Relaxed structures: F-43m ZrCoBi(110) on P21/m HfSe3(001)

3 cells of ZrCoBi(110) on 4 of HfSe3(001), with [1-1-2] along [010]; the film is strained by +0.7% and −1.4% in the plane and +0.4% along its normal. The learned potential PET-MAD placed the film on the substrate, for up to three pairs of terminations. DFT then relaxed up to 6 Å on each side of the interface, with the rest of the substrate held and the rest of the film rigid, and the same atoms of each slab alone.

The interface (33 Bi, 33 Co, 24 Hf, 72 Se and 33 Zr atoms), relaxed in r2SCAN+rVV10:
195
Lattice="7.4461 0 0 0 10.7531 0 0 0 64" pbc="T T F"
Se 0.925 2.143 6.918
Se 4.648 2.143 6.918
Se 0.932 5.163 6.897
Se 4.656 5.163 6.897
Se 0.925 7.519 6.918
Se 4.648 7.519 6.918
Se 0.932 10.54 6.897
Se 4.656 10.54 6.897
Hf 2.79 0.96 8.518
Hf 6.513 0.96 8.518
Hf 2.79 6.336 8.518
Hf 6.513 6.336 8.518
Se 2.792 3.65 9.508
Se 6.516 3.65 9.508
Se 2.792 9.026 9.508
Se 6.516 9.026 9.508
Se 0.93 0.956 10.488
Se 4.653 0.956 10.488
Se 0.93 6.333 10.488
Se 4.653 6.333 10.488
Hf 0.931 3.645 11.475
Hf 4.654 3.645 11.475
Hf 0.931 9.022 11.475
Hf 4.654 9.022 11.475
Se 2.792 2.452 13.073
Se 6.515 2.452 13.073
Se 2.792 4.816 13.105
Se 6.515 4.816 13.105
Se 2.792 7.828 13.073
Se 6.515 7.828 13.073
Se 2.792 10.193 13.105
Se 6.515 10.193 13.105
Se 0.931 1.014 16.316
Se 4.654 1.014 16.316
Se 0.931 3.378 16.348
Se 4.654 3.378 16.348
Se 0.931 6.39 16.316
Se 4.654 6.39 16.316
Se 0.931 8.754 16.348
Se 4.654 8.754 16.348
Hf 2.792 2.184 17.945
Hf 6.515 2.184 17.945
Hf 2.792 7.561 17.945
Hf 6.515 7.561 17.945
Se 2.792 4.875 18.924
Se 6.515 4.875 18.924
Se 2.792 10.252 18.924
Se 6.515 10.252 18.924
Se 0.931 2.185 19.912
Se 4.654 2.185 19.912
Se 0.931 7.561 19.912
Se 4.654 7.561 19.912
Hf 0.931 4.876 20.891
Hf 4.654 4.876 20.891
Hf 0.931 10.253 20.891
Hf 4.654 10.253 20.891
Se 2.792 0.67 22.52
Se 6.515 0.67 22.52
Se 2.792 3.683 22.488
Se 6.515 3.683 22.488
Se 2.792 6.047 22.52
Se 6.515 6.047 22.52
Se 2.792 9.059 22.488
Se 6.515 9.059 22.488
Se 0.931 2.244 25.731
Se 4.654 2.244 25.731
Se 0.931 7.621 25.731
Se 4.654 7.621 25.731
Se 0.931 4.609 25.763
Se 4.654 4.609 25.763
Se 0.931 9.985 25.763
Se 4.654 9.985 25.763
Hf 2.792 3.415 27.361
Hf 6.515 3.415 27.361
Hf 2.792 8.792 27.361
Hf 6.515 8.792 27.361
Se 2.788 0.711 28.211
Se 6.513 0.752 28.216
Se 2.779 6.095 28.298
Se 6.496 6.117 28.256
Se 0.936 3.403 29.394
Se 4.639 3.405 29.393
Se 0.96 8.807 29.372
Se 4.615 8.807 29.372
Hf 0.935 0.716 30.173
Hf 4.641 0.718 30.169
Hf 0.86 6.126 30.24
Hf 4.672 6.129 30.253
Se 6.509 0.236 31.831
Se 2.793 0.988 31.895
Se 6.498 4.958 31.877
Se 2.752 6.222 31.91
Se 6.494 7.311 31.904
Se 1.7 9.31 34.418
Se 6.737 2.224 34.517
Se 4.33 5.792 34.633
Zr 0.478 0.335 35.944
Bi 2.898 2.143 35.967
Bi 0.443 5.724 36.013
Zr 2.918 7.552 35.979
Bi 5.39 9.335 35.981
Co 5.354 1.2 36.106
Zr 5.413 3.892 36.051
Co 2.873 4.786 36.127
Co 0.367 8.346 36.101
Zr 4.039 0.267 38.196
Co 1.585 1.157 38.182
Zr 1.57 3.838 38.208
Co 6.544 4.738 38.203
Zr 6.516 7.436 38.196
Co 4.049 8.343 38.184
Bi 6.546 2.045 38.269
Bi 4.045 5.666 38.275
Bi 1.554 9.24 38.253
Zr 0.33 0.266 40.42
Co 5.303 1.163 40.417
Bi 2.807 2.064 40.397
Zr 5.295 3.852 40.414
Co 2.819 4.747 40.416
Bi 0.324 5.654 40.397
Zr 2.805 7.446 40.416
Co 0.335 8.336 40.413
Bi 5.284 9.238 40.394
Zr 4.054 0.271 42.591
Co 1.576 1.165 42.59
Bi 6.532 2.07 42.59
Zr 1.572 3.855 42.591
Co 6.54 4.75 42.59
Bi 4.05 5.655 42.59
Zr 6.537 7.44 42.591
Co 4.058 8.334 42.59
Bi 1.568 9.239 42.59
Zr 0.331 0.271 44.779
Co 5.299 1.165 44.778
Bi 2.809 2.07 44.778
Zr 5.296 3.855 44.779
Co 2.817 4.75 44.778
Bi 0.327 5.655 44.778
Zr 2.813 7.44 44.779
Co 0.335 8.334 44.778
Bi 5.291 9.239 44.778
Zr 4.054 0.271 46.967
Co 1.576 1.165 46.966
Bi 6.532 2.07 46.966
Zr 1.572 3.855 46.967
Co 6.54 4.75 46.966
Bi 4.05 5.655 46.966
Zr 6.537 7.44 46.967
Co 4.058 8.334 46.966
Bi 1.568 9.239 46.966
Zr 0.331 0.271 49.155
Co 5.299 1.165 49.154
Bi 2.809 2.07 49.154
Zr 5.296 3.855 49.155
Co 2.817 4.75 49.154
Bi 0.327 5.655 49.154
Zr 2.813 7.44 49.155
Co 0.335 8.334 49.154
Bi 5.291 9.239 49.154
Zr 4.054 0.271 51.343
Co 1.576 1.165 51.343
Bi 6.532 2.07 51.342
Zr 1.572 3.855 51.343
Co 6.54 4.75 51.343
Bi 4.05 5.655 51.342
Zr 6.537 7.44 51.343
Co 4.058 8.334 51.343
Bi 1.568 9.239 51.342
Zr 0.319 0.264 53.493
Co 5.298 1.165 53.495
Bi 2.798 2.061 53.541
Zr 5.283 3.849 53.493
Co 2.816 4.749 53.495
Bi 0.316 5.645 53.541
Zr 2.801 7.433 53.493
Co 0.334 8.333 53.495
Bi 5.28 9.23 53.541
Bi 6.558 2.089 55.627
Bi 4.076 5.673 55.627
Bi 1.594 9.258 55.627
Co 1.549 1.145 55.726
Co 6.513 4.73 55.726
Co 4.031 8.314 55.726
Zr 4.076 0.285 55.776
Zr 1.594 3.869 55.776
Zr 6.558 7.454 55.776
Zr 0.305 0.256 57.737
Co 5.288 1.163 57.678
Zr 5.269 3.841 57.737
Co 2.806 4.747 57.678
Zr 2.787 7.425 57.737
Co 0.324 8.331 57.678
Bi 2.764 2.05 58.108
Bi 0.282 5.635 58.108
Bi 5.246 9.219 58.108

The strained slab of F-43m ZrCoBi(110) alone (33 Bi, 33 Co and 33 Zr atoms), relaxed in r2SCAN+rVV10:
99
Lattice="7.4461 0 0 0 10.7531 0 0 0 35.84" pbc="T T F"
Bi 2.79 2.214 6.742
Bi 0.308 5.798 6.742
Bi 5.272 9.383 6.742
Zr 0.341 0.431 7.157
Co 5.367 1.369 7.2
Zr 5.305 4.015 7.157
Co 2.885 4.953 7.2
Zr 2.823 7.6 7.157
Co 0.403 8.537 7.2
Zr 4.199 0.511 9.106
Co 1.639 1.344 9.141
Zr 1.717 4.095 9.106
Co 6.603 4.929 9.141
Zr 6.682 7.679 9.106
Co 4.121 8.513 9.141
Bi 6.671 2.312 9.251
Bi 4.189 5.897 9.251
Bi 1.707 9.481 9.251
Bi 2.896 2.271 11.336
Bi 0.414 5.856 11.336
Bi 5.378 9.44 11.336
Zr 0.416 0.474 11.385
Co 5.402 1.377 11.381
Zr 5.38 4.058 11.385
Co 2.92 4.961 11.381
Zr 2.898 7.643 11.385
Co 0.438 8.545 11.381
Zr 4.155 0.482 13.548
Co 1.677 1.377 13.548
Bi 6.633 2.282 13.547
Zr 1.673 4.067 13.548
Co 6.641 4.961 13.548
Bi 4.151 5.866 13.547
Zr 6.638 7.651 13.548
Co 4.159 8.546 13.548
Bi 1.669 9.451 13.547
Zr 0.432 0.482 15.736
Co 5.4 1.377 15.736
Bi 2.91 2.282 15.735
Zr 5.396 4.067 15.736
Co 2.918 4.961 15.736
Bi 0.428 5.866 15.735
Zr 2.914 7.651 15.736
Co 0.436 8.546 15.736
Bi 5.392 9.451 15.735
Zr 4.155 0.482 17.924
Co 1.677 1.377 17.924
Bi 6.633 2.282 17.923
Zr 1.673 4.067 17.924
Co 6.641 4.961 17.924
Bi 4.151 5.866 17.923
Zr 6.638 7.651 17.924
Co 4.159 8.546 17.924
Bi 1.669 9.451 17.923
Zr 0.432 0.482 20.112
Co 5.4 1.377 20.112
Bi 2.91 2.282 20.111
Zr 5.396 4.067 20.112
Co 2.918 4.961 20.112
Bi 0.428 5.866 20.111
Zr 2.914 7.651 20.112
Co 0.436 8.546 20.112
Bi 5.392 9.451 20.111
Zr 4.155 0.482 22.3
Co 1.677 1.377 22.3
Bi 6.633 2.282 22.299
Zr 1.673 4.067 22.3
Co 6.641 4.961 22.3
Bi 4.151 5.866 22.299
Zr 6.638 7.651 22.3
Co 4.159 8.546 22.3
Bi 1.669 9.451 22.299
Zr 0.42 0.476 24.45
Co 5.399 1.376 24.453
Bi 2.899 2.273 24.499
Zr 5.384 4.06 24.45
Co 2.917 4.96 24.453
Bi 0.417 5.857 24.499
Zr 2.902 7.645 24.45
Co 0.435 8.545 24.453
Bi 5.381 9.441 24.499
Bi 6.659 2.301 26.585
Bi 4.177 5.885 26.585
Bi 1.695 9.47 26.585
Zr 4.177 0.496 26.734
Co 1.65 1.357 26.683
Zr 1.695 4.081 26.734
Co 6.614 4.941 26.683
Zr 6.659 7.665 26.734
Co 4.132 8.526 26.683
Co 5.389 1.374 28.635
Co 2.907 4.959 28.635
Co 0.425 8.543 28.635
Zr 0.406 0.468 28.694
Zr 5.37 4.052 28.694
Zr 2.888 7.637 28.694
Bi 2.865 2.262 29.065
Bi 0.383 5.846 29.065
Bi 5.347 9.431 29.065
